Relaxed structures from a DFT study of these cases:
- Cu in place of one Ru atom in the top plane of the stepped Ru(10-15) surface
- Cu in place of one Ru atom 0.8 Å below the stepped Ru(10-15) surface
- Cu in place of one Ru atom 2.3 Å below the stepped Ru(10-15) surface
- Cu in place of one Ru atom 3.9 Å below the stepped Ru(10-15) surface

They can include metastable forms, forms that only their symmetry keeps from distorting, and reference structures, such as a clean host or a free molecule. Many lattices were held, and may come from another functional. Learned potentials proposed many of the starting structures, and made any amorphous part.

A slab (1 Cu and 77 Ru atoms), relaxed in rev-vdW-DF2 with the first 21 atoms held:
78
Lattice="12.5576 0 0 -0.8766 8.0795 0 0 0 23.3" pbc="T T F"
Ru 1.042 0.113 5.5
Ru 0.75 2.806 5.5
Ru 0.458 5.499 5.5
Ru 6.737 2.093 5.634
Ru 6.444 4.787 5.634
Ru 6.152 7.48 5.634
Ru 11.262 1.222 6.303
Ru 10.97 3.915 6.303
Ru 10.678 6.608 6.303
Ru 4.691 0.509 6.437
Ru 4.399 3.202 6.437
Ru 4.107 5.895 6.437
Ru 8.925 2.331 7.106
Ru 8.632 5.024 7.106
Ru 8.34 7.717 7.106
Ru 2.354 1.618 7.24
Ru 2.061 4.311 7.24
Ru 1.769 7.004 7.24
Ru 6.879 0.746 7.909
Ru 6.587 3.439 7.909
Ru 6.295 6.133 7.909
Ru 0.293 0.031 7.947
Ru 0.002 2.723 7.945
Ru -0.29 5.416 7.945
Ru 4.544 1.853 8.67
Ru 4.241 4.547 8.662
Ru 3.958 7.244 8.671
Ru 10.531 1.144 8.795
Ru 10.241 3.836 8.793
Ru 9.948 6.53 8.793
Ru 2.495 0.27 9.492
Ru 2.207 2.965 9.496
Ru 1.913 5.656 9.497
Ru 8.196 2.256 9.613
Ru 7.903 4.945 9.617
Ru 7.612 7.636 9.614
Ru 0.143 1.377 10.253
Ru -0.138 4.072 10.254
Ru -0.437 6.763 10.252
Ru 6.15 0.666 10.437
Ru 5.857 3.364 10.429
Ru 5.565 6.048 10.428
Ru 10.374 2.487 11.095
Ru 10.087 5.182 11.088
Ru 9.79 7.877 11.094
Ru 3.796 1.764 11.23
Ru 3.508 4.466 11.245
Ru 3.209 7.167 11.23
Ru 8.344 0.906 11.899
Ru 8.053 3.6 11.907
Ru 7.761 6.29 11.905
Ru 1.758 0.189 12.026
Ru 1.458 2.88 12.018
Ru 1.165 5.578 12.018
Ru 6.012 2.025 12.688
Ru 5.689 4.704 12.68
Ru 5.43 7.389 12.687
Ru 11.987 1.303 12.814
Ru 11.7 3.998 12.813
Ru 11.399 6.689 12.816
Ru 3.918 0.426 13.541
Ru 3.628 3.123 13.507
Ru 3.337 5.802 13.507
Ru 9.34 5.103 13.642
Ru 9.604 2.415 13.666
Ru 9.024 7.78 13.661
Ru 1.559 1.529 14.24
Ru 1.289 4.225 14.228
Ru 0.97 6.918 14.241
Ru 7.57 0.821 14.357
Ru 7.321 3.501 14.357
Ru 7.026 6.23 14.356
Ru 11.866 2.659 14.957
Ru 11.581 5.338 14.963
Ru 11.282 8.042 14.959
Ru 5.33 1.9 15.099
Ru 4.735 7.364 15.096
Cu 5.027 4.633 15.171

A slab (1 Cu and 77 Ru atoms), relaxed in rev-vdW-DF2 with the first 21 atoms held:
78
Lattice="12.5576 0 0 -0.8766 8.0795 0 0 0 23.3" pbc="T T F"
Ru 1.042 0.113 5.5
Ru 0.75 2.806 5.5
Ru 0.458 5.499 5.5
Ru 6.737 2.093 5.634
Ru 6.444 4.787 5.634
Ru 6.152 7.48 5.634
Ru 11.262 1.222 6.303
Ru 10.97 3.915 6.303
Ru 10.678 6.608 6.303
Ru 4.691 0.509 6.437
Ru 4.399 3.202 6.437
Ru 4.107 5.895 6.437
Ru 8.925 2.331 7.106
Ru 8.632 5.024 7.106
Ru 8.34 7.717 7.106
Ru 2.354 1.618 7.24
Ru 2.061 4.311 7.24
Ru 1.769 7.004 7.24
Ru 6.879 0.746 7.909
Ru 6.587 3.439 7.909
Ru 6.295 6.133 7.909
Ru 0.293 0.03 7.95
Ru 0.001 2.724 7.952
Ru -0.29 5.416 7.95
Ru 4.535 1.854 8.658
Ru 4.242 4.549 8.66
Ru 3.95 7.239 8.66
Ru 10.531 1.143 8.793
Ru 10.238 3.837 8.793
Ru 9.945 6.53 8.795
Ru 2.496 0.271 9.492
Ru 2.203 2.963 9.493
Ru 1.918 5.656 9.503
Ru 8.192 2.252 9.616
Ru 7.9 4.945 9.606
Ru 7.609 7.637 9.606
Ru 0.145 1.377 10.26
Ru -0.148 4.07 10.261
Ru -0.434 6.764 10.253
Ru 6.135 0.669 10.42
Ru 5.845 3.355 10.419
Ru 5.558 6.052 10.428
Ru 10.371 2.49 11.088
Ru 10.081 5.183 11.092
Ru 9.789 7.873 11.093
Ru 3.798 1.773 11.234
Ru 3.507 4.463 11.232
Ru 3.213 7.163 11.233
Ru 8.336 0.9 11.895
Ru 8.043 3.601 11.895
Ru 7.726 6.288 11.88
Ru 1.757 0.188 12.015
Ru 1.469 2.884 12.017
Ru 1.169 5.576 12.015
Ru 6.006 2.014 12.7
Ru 5.728 4.722 12.67
Ru 5.438 7.387 12.671
Ru 11.973 1.293 12.825
Ru 11.678 4.005 12.829
Ru 11.407 6.69 12.823
Ru 3.348 5.81 13.512
Ru 3.923 0.425 13.556
Ru 9.632 2.408 13.645
Ru 3.632 3.117 13.555
Ru 9.361 5.096 13.616
Ru 9.066 7.806 13.617
Ru 1.57 1.536 14.219
Ru 1.274 4.225 14.226
Ru 0.997 6.912 14.229
Ru 7.562 0.846 14.351
Ru 7.276 3.486 14.352
Cu 7.088 6.217 14.475
Ru 11.881 2.653 14.973
Ru 11.599 5.353 14.976
Ru 11.313 8.042 14.973
Ru 5.312 1.933 15.118
Ru 5.051 4.634 15.074
Ru 4.759 7.324 15.075

A slab (1 Cu and 77 Ru atoms), relaxed in rev-vdW-DF2 with the first 21 atoms held:
78
Lattice="12.5576 0 0 -0.8766 8.0795 0 0 0 23.3" pbc="T T F"
Ru 1.042 0.113 5.5
Ru 0.75 2.806 5.5
Ru 0.458 5.499 5.5
Ru 6.737 2.093 5.634
Ru 6.444 4.787 5.634
Ru 6.152 7.48 5.634
Ru 11.262 1.222 6.303
Ru 10.97 3.915 6.303
Ru 10.678 6.608 6.303
Ru 4.691 0.509 6.437
Ru 4.399 3.202 6.437
Ru 4.107 5.895 6.437
Ru 8.925 2.331 7.106
Ru 8.632 5.024 7.106
Ru 8.34 7.717 7.106
Ru 2.354 1.618 7.24
Ru 2.061 4.311 7.24
Ru 1.769 7.004 7.24
Ru 6.879 0.746 7.909
Ru 6.587 3.439 7.909
Ru 6.295 6.133 7.909
Ru 0.293 0.029 7.946
Ru 0.001 2.724 7.946
Ru -0.291 5.417 7.951
Ru 4.537 1.854 8.661
Ru 4.243 4.549 8.665
Ru 3.951 7.239 8.666
Ru 10.537 1.143 8.81
Ru 10.237 3.838 8.789
Ru 9.946 6.529 8.789
Ru 2.497 0.271 9.493
Ru 2.205 2.963 9.493
Ru 1.914 5.657 9.493
Ru 8.192 2.253 9.615
Ru 7.895 4.945 9.61
Ru 7.607 7.638 9.615
Ru 0.149 1.378 10.217
Ru -0.142 4.066 10.245
Ru -0.435 6.769 10.245
Ru 6.149 0.667 10.433
Ru 5.85 3.359 10.429
Ru 5.559 6.052 10.428
Ru 10.362 2.491 11.064
Ru 10.07 5.181 11.079
Ru 9.779 7.871 11.063
Ru 3.796 1.772 11.244
Ru 3.496 4.456 11.24
Ru 3.199 7.17 11.24
Ru 8.358 0.908 11.903
Ru 8.055 3.592 11.903
Ru 7.759 6.299 11.904
Ru 1.753 0.184 12.017
Ru 1.459 2.889 12.018
Ru 1.167 5.575 12.017
Cu 11.955 1.299 12.733
Ru 6.014 2.016 12.694
Ru 5.72 4.708 12.699
Ru 5.423 7.401 12.694
Ru 11.691 4.034 12.796
Ru 11.406 6.65 12.796
Ru 3.344 5.811 13.542
Ru 3.913 0.429 13.555
Ru 3.627 3.114 13.553
Ru 9.36 5.105 13.631
Ru 9.64 2.425 13.689
Ru 9.061 7.782 13.686
Ru 1.529 1.53 14.209
Ru 1.276 4.235 14.222
Ru 0.987 6.908 14.22
Ru 7.569 0.821 14.363
Ru 7.293 3.503 14.361
Ru 6.999 6.224 14.358
Ru 11.823 2.654 14.92
Ru 11.244 8.028 14.919
Ru 11.599 5.35 14.99
Ru 5.333 1.94 15.111
Ru 5.045 4.636 15.113
Ru 4.751 7.327 15.111

A slab (1 Cu and 77 Ru atoms), relaxed in rev-vdW-DF2 with the first 21 atoms held:
78
Lattice="12.5576 0 0 -0.8766 8.0795 0 0 0 23.3" pbc="T T F"
Ru 1.042 0.113 5.5
Ru 0.75 2.806 5.5
Ru 0.458 5.499 5.5
Ru 6.737 2.093 5.634
Ru 6.444 4.787 5.634
Ru 6.152 7.48 5.634
Ru 11.262 1.222 6.303
Ru 10.97 3.915 6.303
Ru 10.678 6.608 6.303
Ru 4.691 0.509 6.437
Ru 4.399 3.202 6.437
Ru 4.107 5.895 6.437
Ru 8.925 2.331 7.106
Ru 8.632 5.024 7.106
Ru 8.34 7.717 7.106
Ru 2.354 1.618 7.24
Ru 2.061 4.311 7.24
Ru 1.769 7.004 7.24
Ru 6.879 0.746 7.909
Ru 6.587 3.439 7.909
Ru 6.295 6.133 7.909
Ru -0.002 2.727 7.948
Ru -0.293 5.414 7.948
Ru 0.293 0.03 7.952
Ru 4.225 4.546 8.644
Ru 4.537 1.857 8.659
Ru 3.953 7.238 8.66
Ru 10.528 1.144 8.793
Ru 10.239 3.836 8.797
Ru 9.945 6.529 8.794
Ru 2.494 0.271 9.488
Ru 2.204 2.97 9.475
Ru 1.911 5.651 9.477
Ru 8.181 2.26 9.62
Ru 7.899 4.945 9.613
Ru 7.6 7.627 9.623
Ru 0.144 1.375 10.249
Ru -0.437 6.766 10.247
Ru -0.138 4.072 10.251
Ru 6.145 0.665 10.429
Ru 5.862 3.353 10.424
Ru 5.568 6.059 10.425
Ru 10.369 2.488 11.086
Ru 10.08 5.181 11.088
Ru 9.789 7.876 11.093
Ru 3.806 1.743 11.23
Cu 3.51 4.469 11.231
Ru 3.213 7.194 11.231
Ru 8.345 0.905 11.909
Ru 8.054 3.602 11.903
Ru 7.763 6.289 11.901
Ru 1.756 0.19 12.011
Ru 1.458 2.878 12.008
Ru 1.163 5.58 12.01
Ru 6.01 2.019 12.695
Ru 5.707 4.706 12.706
Ru 5.428 7.396 12.695
Ru 12.002 1.319 12.808
Ru 11.691 3.996 12.82
Ru 11.42 6.678 12.81
Ru 3.924 0.425 13.534
Ru 9.637 2.407 13.644
Ru 3.649 3.113 13.558
Ru 9.346 5.104 13.64
Ru 3.356 5.82 13.556
Ru 9.051 7.796 13.656
Ru 1.576 1.546 14.227
Ru 1.284 4.224 14.215
Ru 0.995 6.904 14.228
Ru 7.563 0.819 14.361
Ru 7.274 3.514 14.36
Ru 6.983 6.205 14.359
Ru 11.288 8.041 14.95
Ru 11.895 2.659 14.97
Ru 11.605 5.35 14.97
Ru 5.319 1.944 15.112
Ru 5.034 4.632 15.107
Ru 4.734 7.315 15.111
